Relaxed crystal structures

YSb3Te6 (P21/m), relaxed in r2SCAN:
{"group": "P2_1/m", "cell": {"a": 13.012, "b": 4.258, "c": 13.165, "beta": 108.37}, "sites": [["Y", "2e", 0.1904, 0.25, 0.0379], ["Sb", "2e", 0.342, 0.25, 0.4414], ["Sb", "2e", 0.6058, 0.25, 0.1454], ["Sb", "2e", 0.9562, 0.25, 0.7034], ["Te", "2e", 0.1243, 0.25, 0.4626], ["Te", "2e", 0.2362, 0.25, 0.8014], ["Te", "2e", 0.5823, 0.25, 0.4018], ["Te", "2e", 0.614, 0.25, 0.9319], ["Te", "2e", 0.7648, 0.25, 0.765], ["Te", "2e", 0.9708, 0.25, 0.1035]]}

YSb3Te6 (R3m), relaxed in r2SCAN:
{"group": "R3m", "cell": {"a": 4.329, "c": 63.457}, "sites": [["Te", "3a", 0, 0, 0], ["Y", "3a", 0, 0, 0.6923], ["Te", "3a", 0, 0, 0.3903], ["Sb", "3a", 0, 0, 0.0897], ["Te", "3a", 0, 0, 0.7822], ["Te", "3a", 0, 0, 0.499], ["Sb", "3a", 0, 0, 0.1924], ["Te", "3a", 0, 0, 0.8897], ["Sb", "3a", 0, 0, 0.5882], ["Te", "3a", 0, 0, 0.2811]]}

YSb3Se6 (P21/m), relaxed in r2SCAN:
{"group": "P2_1/m", "cell": {"a": 12.005, "b": 3.98, "c": 12.347, "beta": 102.23}, "sites": [["Y", "2e", 0.1847, 0.25, 0.0272], ["Sb", "2e", 0.3365, 0.25, 0.4208], ["Sb", "2e", 0.5939, 0.25, 0.1558], ["Sb", "2e", 0.9685, 0.25, 0.7106], ["Se", "2e", 0.1199, 0.25, 0.4435], ["Se", "2e", 0.2555, 0.25, 0.7962], ["Se", "2e", 0.6151, 0.25, 0.4333], ["Se", "2e", 0.6234, 0.25, 0.954], ["Se", "2e", 0.7835, 0.25, 0.7873], ["Se", "2e", 0.9632, 0.25, 0.1052]]}

YSb3Se6 (R3m), relaxed in r2SCAN:
{"group": "R3m", "cell": {"a": 4.075, "c": 59.355}, "sites": [["Se", "3a", 0, 0, 0], ["Y", "3a", 0, 0, 0.6905], ["Se", "3a", 0, 0, 0.3884], ["Sb", "3a", 0, 0, 0.0882], ["Se", "3a", 0, 0, 0.7799], ["Se", "3a", 0, 0, 0.4981], ["Sb", "3a", 0, 0, 0.1907], ["Se", "3a", 0, 0, 0.8885], ["Sb", "3a", 0, 0, 0.5873], ["Se", "3a", 0, 0, 0.2794]]}

Y2O3 (R-3), relaxed in r2SCAN:
{"group": "R-3", "cell": {"a": 9.59, "c": 11.291}, "sites": [["Y", "18f", 0.0388, 0.2657, 0.2097], ["Y", "3a", 0, 0, 0], ["Y", "3b", 0, 0, 0.5], ["O", "18f", 0.0259, 0.2185, 0.4028], ["O", "18f", 0.0278, 0.1877, 0.8702]]}
